Relaxed point defects in In3Ga5O9N2 (P3m1)

Each is one defect in a periodic cell, named by the atoms that it adds and removes. Nearby atoms may have rearranged, and its site needn't be the most stable one. Unless it was free, the lattice is the bulk crystal's, which may come from another functional.

Ga in place of one N atom (Ga36In21N13O63, charge +4), loosely relaxed in r2SCAN:
133
Lattice="-8.2498 2.8578 0 -6.5999 -5.7157 0 -1.65 -2.8578 23.2065" pbc="T T T"
In -8.269 -2.855 -0.002
O -9.897 -3.814 1.135
O -11.553 -0.956 1.132
O -4.949 -0.956 1.132
O -8.247 -0.948 1.134
O -6.593 -3.973 1.212
O -1.517 -0.873 1.197
O -6.74 1.976 1.206
Ga -6.602 -5.724 2.05
Ga -9.853 -3.798 3.047
Ga -11.56 -1 3.042
Ga -4.942 -0.958 3.039
Ga -8.282 -0.913 3.047
Ga -12.931 -3.98 3.22
Ga -6.588 -3.486 3.218
Ga -1.924 -1.099 3.22
N -11.48 -2.859 3.559
N -8.288 -2.793 3.557
N -4.873 -2.823 3.563
N -9.941 -0.058 3.559
N -6.588 -0.082 3.562
N -3.364 0.037 3.562
O -6.598 -3.948 5.336
O -13.322 -3.746 5.338
O -1.534 -0.881 5.344
O -9.909 -3.805 5.629
Ga -8.268 -2.867 5.609
Ga -4.929 -2.865 5.616
Ga -11.551 -2.839 5.61
O -8.251 -0.961 5.628
O -4.949 -0.956 5.648
O -11.538 -0.948 5.634
Ga -9.884 -0.006 5.611
Ga -6.611 -0.018 5.617
Ga -3.308 0.019 5.617
Ga -6.601 -5.717 5.941
O -11.625 -2.907 7.515
O -8.172 -2.899 7.514
O -5.035 -2.912 7.517
O -3.212 -0.048 7.517
O -9.901 0.088 7.516
O -6.602 0.099 7.517
O -6.598 -5.716 7.728
In -9.893 -3.811 8.547
In -11.553 -0.959 8.543
In -4.95 -0.953 8.53
In -8.253 -0.947 8.545
In -13.175 -3.826 8.812
In -6.599 -3.782 8.81
In -1.675 -0.966 8.809
O -9.901 -1.905 9.605
O -11.477 -4.804 9.65
O -8.301 -4.728 9.693
O -4.892 -4.735 9.693
O -3.372 -1.949 9.65
O -6.602 -1.822 9.65
O -8.255 0.89 9.693
O -8.263 -6.67 11.542
O -13.193 -3.821 11.538
O -6.595 -3.798 11.541
Ga -11.532 -4.771 11.62
Ga -4.932 -4.759 11.646
Ga -8.262 -4.748 11.647
Ga -9.9 -1.905 11.597
Ga -6.601 -1.883 11.617
Ga -3.317 -1.916 11.619
Ga -8.256 0.937 11.648
O -9.908 -3.795 11.662
O -11.532 -0.954 11.668
O -8.26 -0.966 11.666
O -4.95 -0.951 11.663
O -11.571 -4.75 13.584
O -8.235 -4.771 13.58
O -4.971 -4.775 13.579
O -14.849 -4.738 13.582
O -9.901 -1.906 13.593
O -6.598 -1.924 13.58
O -3.284 -1.89 13.583
In -8.252 -6.663 14.634
In -13.201 -3.81 14.643
In -9.906 -3.806 14.597
In -6.6 -3.808 14.631
In -11.549 -0.951 14.585
In -8.25 -0.955 14.586
In -4.95 -0.949 14.59
O -13.207 -5.725 15.72
O -9.905 -5.705 15.72
O -6.601 -5.711 15.733
O -8.252 -2.862 15.719
O -4.942 -2.856 15.712
O -11.556 -2.847 15.725
O -9.895 0.003 15.714
Ga -13.191 -5.721 17.636
Ga -9.902 -5.698 17.636
Ga -6.599 -5.697 17.642
Ga -11.559 -2.856 17.638
Ga -8.239 -2.862 17.625
Ga -4.959 -2.859 17.623
Ga -9.899 0.002 17.611
N -14.854 -4.761 18.126
N -11.553 -4.762 18.146
N -8.249 -4.764 18.145
N -4.95 -4.756 18.146
N -9.894 -1.905 18.127
N -6.603 -1.911 18.141
N -3.301 -1.91 18.123
Ga -11.554 -4.763 20.147
Ga -8.242 -4.779 20.136
Ga -14.798 -4.732 20.072
Ga -4.943 -4.743 20.136
Ga -9.899 -1.972 20.072
Ga -6.619 -1.908 20.132
Ga -3.356 -1.873 20.07
O -13.196 -5.729 20.29
O -9.897 -5.704 20.288
O -6.58 -5.698 20.321
O -11.564 -2.858 20.289
O -8.244 -2.885 20.33
O -4.976 -2.846 20.331
O -9.902 -0.001 20.345
O -9.981 -7.571 22.159
O -11.55 -4.765 22.194
O -8.246 -4.831 22.241
O -14.767 -4.718 22.158
O -4.899 -4.73 22.239
O -9.902 -2.003 22.155
O -6.658 -1.878 22.243
In -9.9 -0.002 22.538
In -13.188 -5.704 23.202
In -6.563 -5.706 23.187
In -11.545 -2.876 23.2
In -8.259 -2.897 23.185
In -4.978 -2.833 23.185

Ga in place of one N atom (Ga36In21N13O63, charge -2), loosely relaxed in r2SCAN:
133
Lattice="-8.2498 2.8578 0 -6.5999 -5.7157 0 -1.65 -2.8578 23.2065" pbc="T T T"
In -8.255 -2.85 0.023
In -14.849 -2.863 0.055
In -11.563 -2.846 0.058
In -6.595 0.014 0.057
O -4.927 -0.952 1.132
O -1.67 -0.963 1.135
O -11.561 -0.922 1.137
O -9.899 -3.819 1.158
O -6.593 -3.795 1.159
O -8.266 -0.945 1.163
O -6.602 1.911 1.186
Ga -4.945 -0.954 3.043
Ga -1.656 -0.954 3.047
Ga -13.2 -3.809 3.085
Ga -9.899 -3.812 3.063
Ga -6.599 -3.806 3.064
Ga -11.55 -0.942 3.051
Ga -8.253 -0.95 3.069
N -6.61 -5.718 3.54
N -11.546 -2.854 3.54
N -8.252 -2.861 3.544
N -4.95 -2.857 3.543
N -9.903 0.002 3.543
N -6.595 -0.008 3.54
N -3.301 -0.004 3.543
Ga -6.606 -5.718 5.542
Ga -11.55 -2.858 5.543
Ga -8.25 -2.859 5.545
Ga -4.95 -2.859 5.543
Ga -9.902 -0.004 5.545
Ga -6.599 -0.004 5.545
Ga -3.302 -0.004 5.541
O -13.202 -3.812 5.615
O -9.9 -3.813 5.639
O -6.6 -3.812 5.628
O -11.55 -0.955 5.628
O -8.25 -0.954 5.621
O -4.951 -0.954 5.64
O -1.653 -0.958 5.64
O -6.598 -5.717 7.521
O -11.555 -2.866 7.52
O -8.243 -2.856 7.526
O -4.944 -2.864 7.522
O -9.895 -0.013 7.527
O -6.605 0 7.527
O -3.299 -0.005 7.524
In -9.898 -3.813 8.543
In -4.95 -0.958 8.55
In -1.646 -0.959 8.547
In -13.202 -3.813 8.567
In -6.594 -3.814 8.561
In -11.549 -0.962 8.562
In -8.248 -0.958 8.584
O -11.545 -4.771 9.629
O -8.254 -4.767 9.628
O -4.948 -4.768 9.629
O -9.905 -1.921 9.632
O -6.587 -1.913 9.632
O -3.293 -1.908 9.627
O -8.253 0.957 9.634
O -8.244 -0.96 11.538
O -8.243 -6.675 11.603
Ga -11.556 -4.764 11.566
Ga -8.238 -4.765 11.563
Ga -4.946 -4.769 11.598
O -13.202 -3.803 11.575
O -9.9 -3.815 11.608
O -6.582 -3.82 11.575
Ga -9.894 -1.905 11.59
Ga -6.6 -1.916 11.593
Ga -3.296 -1.923 11.565
O -11.555 -0.972 11.577
O -4.947 -0.964 11.594
Ga -8.24 0.942 11.593
O -14.819 -4.808 13.534
O -11.582 -4.759 13.509
O -8.219 -4.749 13.506
O -9.876 -1.869 13.532
O -6.638 -1.917 13.536
O -3.297 -1.945 13.508
O -4.946 -4.77 13.591
In -8.285 -6.716 14.505
In -9.843 -3.828 14.501
In -4.965 -0.909 14.515
In -8.246 -0.959 14.647
In -13.207 -3.801 14.677
In -6.578 -3.818 14.677
In -11.553 -0.976 14.668
O -6.746 -5.799 15.603
O -11.404 -2.951 15.606
O -4.937 -2.706 15.617
O -13.215 -5.69 15.728
O -9.899 -5.72 15.653
O -8.209 -2.866 15.724
O -9.92 -0.034 15.722
Ga -6.86 -5.83 17.599
Ga -9.912 -5.705 17.617
Ga -11.292 -2.97 17.595
Ga -4.931 -2.572 17.605
Ga -13.257 -5.606 17.698
Ga -8.125 -2.858 17.694
Ga -9.957 -0.084 17.694
Ga -4.954 -4.776 17.975
N -14.975 -4.83 18.172
N -11.529 -4.838 18.161
N -8.37 -4.737 18.167
N -9.749 -1.956 18.171
N -6.595 -1.765 18.175
N -3.232 -1.823 18.169
Ga -14.913 -4.763 20.191
Ga -11.543 -4.764 20.183
Ga -8.27 -4.764 20.188
Ga -9.864 -1.945 20.191
Ga -3.3 -1.882 20.194
Ga -6.582 -1.847 20.199
O -13.229 -5.65 20.292
Ga -4.952 -4.757 20.305
O -8.189 -2.865 20.305
O -9.945 -0.045 20.304
O -9.906 -5.709 20.38
O -6.724 -5.771 20.477
O -11.436 -2.92 20.467
O -4.948 -2.72 20.471
O -14.864 -4.805 22.246
O -4.95 -4.758 22.234
O -6.637 -1.863 22.246
O -9.85 -7.607 22.257
O -11.576 -4.803 22.258
O -8.285 -4.715 22.26
O -9.856 -1.887 22.251
In -6.627 -5.721 23.178
In -11.532 -2.867 23.187
In -4.95 -2.826 23.178

Ga in place of one N atom (Ga36In21N13O63, charge +3, atomic moments summing to 0.7 μB), loosely relaxed in r2SCAN:
133
Lattice="-8.2498 2.8578 0 -6.5999 -5.7157 0 -1.65 -2.8578 23.2065" pbc="T T T"
O -6.578 -3.988 0.972
O -9.887 -3.8 1.133
O -11.546 -0.938 1.129
O -8.24 -0.937 1.119
O -4.951 -0.944 1.125
O -6.727 2.019 1.109
O -1.535 -0.855 1.219
Ga -6.591 -5.666 2.07
Ga -11.592 -1.032 3.04
Ga -4.946 -0.986 3.034
Ga -8.28 -0.934 3.031
Ga -9.874 -3.811 3.052
Ga -1.913 -1.142 3.205
Ga -6.443 1.712 3.231
Ga -6.626 -3.606 3.297
N -11.532 -2.901 3.556
N -8.313 -2.79 3.58
N -4.899 -2.843 3.577
N -9.956 -0.106 3.573
N -6.586 -0.131 3.583
N -3.356 0.01 3.565
O -6.614 -3.952 5.402
O -13.334 -3.775 5.379
O -1.536 -0.903 5.357
Ga -11.572 -2.869 5.603
Ga -8.287 -2.871 5.614
Ga -4.933 -2.876 5.616
Ga -9.897 -0.031 5.607
Ga -6.613 -0.045 5.618
Ga -3.304 0.002 5.611
O -9.924 -3.821 5.652
O -11.55 -0.978 5.684
O -8.26 -0.97 5.705
O -4.942 -0.97 5.701
Ga -6.61 -5.737 5.96
O -11.632 -2.926 7.529
O -8.185 -2.916 7.533
O -5.044 -2.923 7.532
O -3.204 -0.054 7.529
O -9.916 0.089 7.529
O -6.6 0.092 7.533
O -6.604 -5.727 7.751
In -9.898 -3.821 8.547
In -11.559 -0.97 8.531
In -8.259 -0.953 8.526
In -4.95 -0.961 8.519
In -13.176 -3.837 8.821
In -6.604 -3.788 8.817
In -1.682 -0.976 8.821
O -9.905 -1.908 9.616
O -11.476 -4.816 9.665
O -8.306 -4.734 9.709
O -4.892 -4.741 9.706
O -3.38 -1.959 9.663
O -6.608 -1.824 9.659
O -8.259 0.876 9.705
O -13.193 -3.824 11.546
O -6.594 -3.8 11.55
O -8.265 -6.673 11.552
Ga -11.532 -4.773 11.624
Ga -9.9 -1.905 11.595
Ga -6.602 -1.885 11.618
Ga -3.32 -1.919 11.621
Ga -4.932 -4.762 11.653
Ga -8.262 -4.75 11.655
O -9.909 -3.795 11.679
O -11.534 -0.956 11.69
O -8.261 -0.969 11.69
O -4.952 -0.953 11.682
Ga -8.257 0.933 11.653
O -8.23 -4.768 13.585
O -4.972 -4.775 13.586
O -14.846 -4.734 13.586
O -11.571 -4.747 13.589
O -9.899 -1.903 13.599
O -6.595 -1.926 13.586
O -3.28 -1.886 13.587
In -8.248 -6.659 14.64
In -9.903 -3.802 14.599
In -6.597 -3.804 14.646
In -8.246 -0.952 14.588
In -11.546 -0.947 14.586
In -4.948 -0.947 14.595
In -13.198 -3.806 14.654
O -13.202 -5.719 15.718
O -9.9 -5.699 15.718
O -6.6 -5.706 15.736
O -8.252 -2.856 15.719
O -4.934 -2.851 15.712
O -11.55 -2.842 15.722
O -9.89 0.009 15.712
Ga -13.179 -5.714 17.644
Ga -9.892 -5.686 17.641
Ga -4.949 -2.851 17.633
Ga -11.55 -2.844 17.64
Ga -8.237 -2.848 17.633
Ga -9.889 0.017 17.613
Ga -6.592 -5.686 17.654
N -14.843 -4.751 18.116
N -11.54 -4.748 18.134
N -8.244 -4.748 18.138
N -4.939 -4.749 18.133
N -9.891 -1.886 18.124
N -6.596 -1.904 18.126
N -3.29 -1.896 18.118
Ga -8.237 -4.752 20.139
Ga -14.779 -4.719 20.067
Ga -11.538 -4.75 20.146
Ga -4.934 -4.735 20.136
Ga -9.898 -1.936 20.08
Ga -6.607 -1.899 20.132
Ga -3.348 -1.865 20.074
O -13.169 -5.723 20.232
O -9.887 -5.691 20.267
O -6.576 -5.676 20.265
O -8.245 -2.853 20.292
O -11.555 -2.846 20.266
O -4.971 -2.845 20.268
O -9.887 0.027 20.333
O -10 -7.581 22.113
O -14.707 -4.693 22.085
O -9.911 -1.959 22.139
O -8.237 -4.773 22.196
O -11.539 -4.75 22.181
O -4.898 -4.718 22.221
O -6.629 -1.872 22.213
In -9.865 0.058 22.558
In -13.179 -5.693 23.203
In -9.897 -5.711 23.175
In -6.571 -5.697 23.171
In -11.537 -2.856 23.198
In -8.256 -2.854 23.177
In -4.965 -2.825 23.204

In in place of one O atom (Ga35In22N14O62, charge +1), loosely relaxed in r2SCAN:
133
Lattice="-8.2498 2.8578 0 -6.5999 -5.7157 0 -1.65 -2.8578 23.2065" pbc="T T T"
In -11.55 -2.869 0.034
In -8.269 -2.863 0.05
In -6.61 -0.003 0.041
In -0.024 -0.016 0.035
In -4.964 -2.869 0.131
In -9.91 -0.013 0.09
In -3.317 -0.005 0.09
O -9.915 -3.806 1.131
O -6.628 -3.832 1.128
O -11.557 -0.971 1.14
O -8.243 -0.966 1.131
O -4.97 -0.952 1.142
O -1.664 -0.96 1.133
O -6.611 1.906 1.104
Ga -13.205 -3.813 3.048
Ga -9.909 -3.811 3.078
Ga -6.612 -3.818 3.075
Ga -11.555 -0.959 3.088
Ga -8.252 -0.956 3.08
Ga -4.958 -0.953 3.089
Ga -1.658 -0.956 3.084
N -6.602 -5.726 3.504
N -11.563 -2.867 3.51
N -8.258 -2.866 3.511
N -4.961 -2.867 3.506
N -9.905 -0.007 3.509
N -6.606 0.001 3.508
N -3.307 -0.003 3.509
Ga -6.605 -5.725 5.514
Ga -11.563 -2.864 5.526
Ga -8.259 -2.862 5.525
Ga -4.955 -2.865 5.527
Ga -9.905 -0.004 5.532
Ga -6.604 -0.005 5.526
Ga -3.307 0 5.533
O -13.208 -3.819 5.609
O -9.913 -3.812 5.585
O -6.605 -3.818 5.59
O -11.555 -0.957 5.58
O -8.253 -0.957 5.575
O -4.953 -0.96 5.58
O -1.66 -0.954 5.575
O -6.611 -5.723 7.487
O -8.261 -2.86 7.487
O -4.945 -2.867 7.496
O -11.559 -2.849 7.497
O -9.897 0.002 7.491
O -6.599 -0.025 7.496
O -3.304 0.006 7.502
In -13.204 -3.818 8.482
In -9.907 -3.805 8.528
In -6.604 -3.818 8.478
In -11.55 -0.953 8.531
In -8.256 -0.961 8.521
In -4.948 -0.957 8.531
In -1.654 -0.954 8.525
O -4.982 -4.785 9.633
O -11.574 -4.749 9.603
O -8.23 -4.748 9.601
O -9.906 -1.906 9.595
O -6.6 -1.941 9.595
O -3.299 -1.91 9.592
O -8.231 0.962 9.59
O -8.259 -6.671 11.54
Ga -11.518 -4.788 11.526
Ga -8.294 -4.778 11.506
Ga -4.918 -4.774 11.52
O -9.912 -3.796 11.55
Ga -9.895 -1.904 11.541
Ga -6.596 -1.853 11.497
Ga -3.295 -1.906 11.537
O -8.264 -0.959 11.535
O -4.927 -0.958 11.532
Ga -8.289 0.926 11.5
O -11.525 -0.938 11.566
O -13.204 -3.868 11.721
O -6.623 -3.799 11.741
O -11.431 -4.847 13.546
O -8.408 -4.835 13.498
O -4.807 -4.768 13.457
O -3.309 -1.888 13.545
O -6.593 -1.702 13.485
O -8.387 0.888 13.503
O -9.865 -1.928 13.55
In -6.723 -3.686 14.09
In -13.184 -3.971 14.206
In -11.465 -0.924 14.539
In -8.274 -6.664 14.592
In -9.942 -3.794 14.681
In -4.914 -1.008 14.708
In -8.258 -0.946 14.689
O -13.162 -5.765 15.736
O -9.846 -5.704 15.788
O -11.637 -2.77 15.775
O -8.4 -2.795 15.771
O -9.873 0.061 15.769
O -4.683 -2.848 15.863
In -5.705 -5.013 16.068
Ga -13.19 -5.716 17.661
Ga -9.902 -5.715 17.72
Ga -11.493 -2.885 17.747
Ga -8.241 -2.839 17.672
Ga -9.918 -0.023 17.698
Ga -4.898 -2.758 17.798
N -11.555 -4.78 18.197
N -4.964 -4.764 18.153
N -9.894 -1.91 18.216
N -6.599 -1.902 18.197
Ga -6.73 -5.827 18.262
N -14.857 -4.864 18.274
N -8.297 -4.736 18.253
N -3.248 -1.877 18.262
O -6.612 -5.731 20.207
Ga -11.573 -4.774 20.233
O -11.588 -2.855 20.225
O -4.943 -2.883 20.229
Ga -9.919 -1.91 20.234
Ga -6.605 -1.925 20.227
O -13.184 -5.75 20.338
O -9.93 -5.708 20.334
Ga -14.85 -4.88 20.313
Ga -4.939 -4.753 20.331
Ga -8.332 -4.715 20.311
O -8.266 -2.838 20.327
Ga -3.289 -1.896 20.264
O -9.923 -0.027 20.362
O -9.935 -7.631 22.221
O -8.231 -4.788 22.225
O -4.985 -4.781 22.235
O -14.858 -4.743 22.227
O -11.562 -4.741 22.212
O -9.936 -1.936 22.212
O -6.591 -1.934 22.206

In in place of one O atom (Ga35In22N14O62, charge +3), loosely relaxed in r2SCAN:
133
Lattice="-8.2498 2.8578 0 -6.5999 -5.7157 0 -1.65 -2.8578 23.2065" pbc="T T T"
In -11.559 -2.906 0.034
In -3.284 0.007 0.066
In -9.693 -0.019 0.825
In -5.163 -2.822 0.875
O -9.885 -3.77 1.087
O -6.643 1.894 1.063
O -6.828 -3.97 1.173
O -11.568 -1.061 1.192
O -7.991 -1.122 1.187
O -4.947 -0.759 1.188
O -1.633 -0.821 1.172
Ga -13.209 -3.82 3.013
Ga -9.905 -3.801 3.032
Ga -6.683 -3.871 3.179
Ga -11.555 -0.995 3.195
Ga -8.171 -1.003 3.201
Ga -4.941 -0.872 3.183
Ga -1.639 -0.909 3.161
N -4.998 -2.848 3.266
N -9.863 -0.015 3.252
N -11.563 -2.909 3.544
N -6.566 -5.751 3.578
N -8.289 -2.892 3.594
N -6.594 0.036 3.581
N -3.281 0.038 3.56
O -11.551 -0.903 5.4
O -6.561 -3.801 5.52
O -4.948 -1.003 5.503
O -1.649 -1.01 5.506
O -8.298 -0.937 5.507
Ga -6.576 -5.741 5.576
Ga -11.549 -2.888 5.551
Ga -8.267 -2.871 5.597
Ga -6.606 0.005 5.584
Ga -3.293 -0.006 5.573
O -13.186 -3.82 5.736
O -9.909 -3.826 5.719
Ga -4.956 -2.861 5.653
Ga -9.904 -0.004 5.674
O -6.658 -5.698 7.51
O -11.547 -2.776 7.505
O -8.205 -2.834 7.524
O -6.603 -0.068 7.517
O -3.302 -0.061 7.514
O -4.923 -2.883 7.552
O -9.913 -0.023 7.568
In -13.202 -3.814 8.479
In -9.902 -3.815 8.492
In -6.602 -3.821 8.612
In -4.948 -0.962 8.61
In -1.653 -0.957 8.621
In -11.551 -0.965 8.676
In -8.244 -0.962 8.65
O -8.282 -4.751 9.641
O -4.971 -4.805 9.649
O -11.556 -4.742 9.605
O -8.223 0.971 9.632
O -9.893 -1.947 9.653
O -6.579 -1.925 9.662
O -3.3 -1.907 9.669
Ga -11.552 -4.762 11.547
O -8.24 -6.673 11.621
Ga -8.258 -4.766 11.577
Ga -4.958 -4.778 11.585
O -6.604 -3.818 11.639
Ga -9.892 -1.916 11.593
Ga -6.601 -1.908 11.6
Ga -3.297 -1.909 11.598
O -11.553 -0.968 11.622
O -8.249 -0.954 11.573
O -4.95 -0.95 11.63
Ga -8.243 0.946 11.586
O -13.2 -3.821 11.673
O -9.908 -3.819 11.665
O -14.864 -4.803 13.574
O -11.548 -4.769 13.557
O -8.247 -4.776 13.561
O -4.953 -4.76 13.575
O -9.869 -1.891 13.568
O -6.628 -1.893 13.571
O -3.299 -1.91 13.558
In -13.206 -3.826 14.537
In -9.88 -3.824 14.539
In -4.955 -0.926 14.547
In -8.265 -6.69 14.563
In -6.61 -3.806 14.556
In -11.541 -0.961 14.552
In -8.25 -0.959 14.647
O -6.639 -5.744 15.642
O -11.504 -2.887 15.636
O -4.949 -2.795 15.627
O -13.197 -5.701 15.74
O -9.888 -5.723 15.729
O -9.929 -0.022 15.746
O -8.246 -2.88 15.75
Ga -6.656 -5.755 17.516
Ga -11.479 -2.893 17.51
Ga -4.954 -2.756 17.491
Ga -9.875 -5.713 17.642
Ga -13.195 -5.71 17.659
N -4.943 -4.748 17.722
Ga -8.249 -2.876 17.672
Ga -9.916 -0.024 17.656
N -14.867 -4.761 18.147
N -11.525 -4.751 18.149
N -8.22 -4.792 18.209
N -9.917 -1.933 18.208
N -6.595 -1.92 18.159
N -3.314 -1.91 18.177
Ga -4.945 -4.632 19.533
Ga -14.838 -4.792 20.134
Ga -11.543 -4.761 20.139
O -13.179 -5.728 20.227
O -6.389 -5.644 20.247
Ga -8.199 -4.781 20.241
Ga -9.95 -1.926 20.243
Ga -6.597 -1.93 20.171
Ga -3.314 -1.918 20.174
O -4.957 -2.973 20.311
O -11.759 -2.774 20.269
O -9.899 -5.695 20.381
O -8.274 -2.872 20.355
O -9.883 -0.012 20.36
In -13.243 -2.86 21.998
O -9.951 -7.652 22.139
O -6.548 -1.91 22.149
O -8.101 -4.869 22.244
O -14.743 -4.629 22.157
O -11.65 -4.586 22.194
O -10.017 -1.985 22.252
In -9.921 -5.709 23.075
In -8.232 -2.876 23.087
In -9.888 0.004 23.096

In in place of one O atom (Ga35In22N14O62, charge +5), loosely relaxed in r2SCAN:
133
Lattice="-8.2498 2.8578 0 -6.5999 -5.7157 0 -1.65 -2.8578 23.2065" pbc="T T T"
O -2.025 -1.156 0.252
O -11.634 -0.63 0.424
In -5.378 -3.051 0.725
In -9.575 -0.226 0.66
In -3.289 0.441 0.657
O -4.863 -0.978 0.894
O -6.637 1.949 1.037
O -7.058 -4.173 1.205
O -10.004 -3.261 1.186
O -7.798 -1.164 1.195
Ga -13.198 -3.805 2.936
N -9.865 -0.02 2.895
N -3.247 0.069 2.935
N -5.01 -2.906 2.995
Ga -4.922 -0.939 2.998
Ga -6.707 -3.906 3.149
Ga -9.915 -3.68 3.114
Ga -8.135 -0.984 3.127
Ga -11.557 -0.92 3.221
Ga -1.671 -0.975 3.265
N -6.527 0.03 3.537
N -6.595 -5.795 3.583
N -8.251 -2.85 3.635
N -11.603 -2.825 3.561
O -1.788 -1.03 5.345
O -11.517 -0.804 5.341
O -4.838 -1.017 5.37
O -9.92 -3.953 5.484
O -6.476 -3.771 5.494
Ga -11.553 -2.886 5.548
O -8.359 -0.847 5.452
Ga -6.584 0.007 5.531
Ga -6.56 -5.724 5.563
Ga -8.255 -2.856 5.585
O -13.184 -3.823 5.765
Ga -4.914 -2.835 5.803
Ga -9.917 0.024 5.895
Ga -3.319 -0.042 5.854
O -6.73 -5.722 7.473
O -8.251 -2.842 7.476
O -11.473 -2.746 7.469
O -6.549 -0.124 7.47
O -4.891 -2.851 7.64
O -9.921 0.033 7.705
O -3.286 -0.045 7.68
In -13.193 -3.817 8.415
In -9.9 -3.785 8.647
In -6.609 -3.826 8.611
In -8.214 -0.961 8.686
In -11.554 -0.977 8.808
In -4.964 -0.945 8.785
In -1.622 -0.94 8.85
O -4.995 -4.843 9.641
O -11.595 -4.692 9.636
O -8.243 -4.698 9.69
O -6.61 -1.956 9.686
O -9.864 -1.923 9.692
O -3.308 -1.91 9.738
O -8.14 0.966 9.65
O -8.222 -6.663 11.561
Ga -4.957 -4.78 11.618
Ga -11.555 -4.747 11.617
O -9.903 -3.816 11.643
O -11.552 -0.972 11.605
O -8.245 -0.946 11.593
O -4.958 -0.936 11.594
Ga -8.224 0.947 11.642
Ga -8.24 -4.747 11.655
O -13.196 -3.81 11.729
O -6.586 -3.806 11.681
Ga -9.883 -1.912 11.665
Ga -6.604 -1.9 11.665
Ga -3.296 -1.901 11.672
O -14.886 -4.8 13.609
O -11.525 -4.778 13.594
O -8.254 -4.784 13.6
O -4.937 -4.746 13.605
O -9.861 -1.894 13.61
O -6.617 -1.867 13.613
O -3.293 -1.894 13.592
In -13.204 -3.822 14.549
In -8.276 -6.692 14.65
In -9.861 -3.829 14.617
In -6.599 -3.798 14.582
In -11.535 -0.956 14.604
In -4.952 -0.907 14.634
In -8.248 -0.949 14.705
O -6.635 -5.747 15.65
O -11.494 -2.894 15.645
O -4.945 -2.789 15.653
O -13.207 -5.675 15.801
O -9.894 -5.718 15.821
O -8.216 -2.873 15.8
O -9.93 -0.02 15.815
Ga -6.663 -5.771 17.511
Ga -11.455 -2.905 17.504
Ga -4.959 -2.753 17.512
Ga -13.203 -5.681 17.724
N -4.94 -4.762 17.665
Ga -8.211 -2.872 17.73
Ga -9.929 -0.028 17.743
Ga -9.892 -5.709 17.772
N -8.181 -4.795 18.229
N -14.881 -4.742 18.243
N -11.556 -4.713 18.232
N -9.904 -1.96 18.234
N -6.556 -1.891 18.236
N -3.352 -1.937 18.241
Ga -4.916 -4.754 19.457
Ga -14.879 -4.75 20.237
Ga -8.172 -4.784 20.233
Ga -11.551 -4.692 20.23
Ga -9.927 -1.964 20.243
Ga -6.553 -1.921 20.245
Ga -3.364 -1.931 20.233
O -9.878 -5.687 20.25
O -8.201 -2.872 20.35
O -13.206 -5.688 20.402
O -6.296 -5.603 20.427
O -11.785 -2.688 20.434
O -9.957 -0.054 20.364
O -4.998 -3.172 20.456
O -10.084 -7.551 22.147
In -5.046 -4.83 22.069
O -8.075 -4.893 22.191
O -15.053 -4.683 22.179
O -11.46 -4.597 22.165
O -9.871 -2.115 22.212
O -6.427 -1.854 22.23
In -10.042 -0.116 22.932
In -9.89 -5.68 23.014
In -13.27 -5.575 22.957
In -8.115 -2.86 23.062
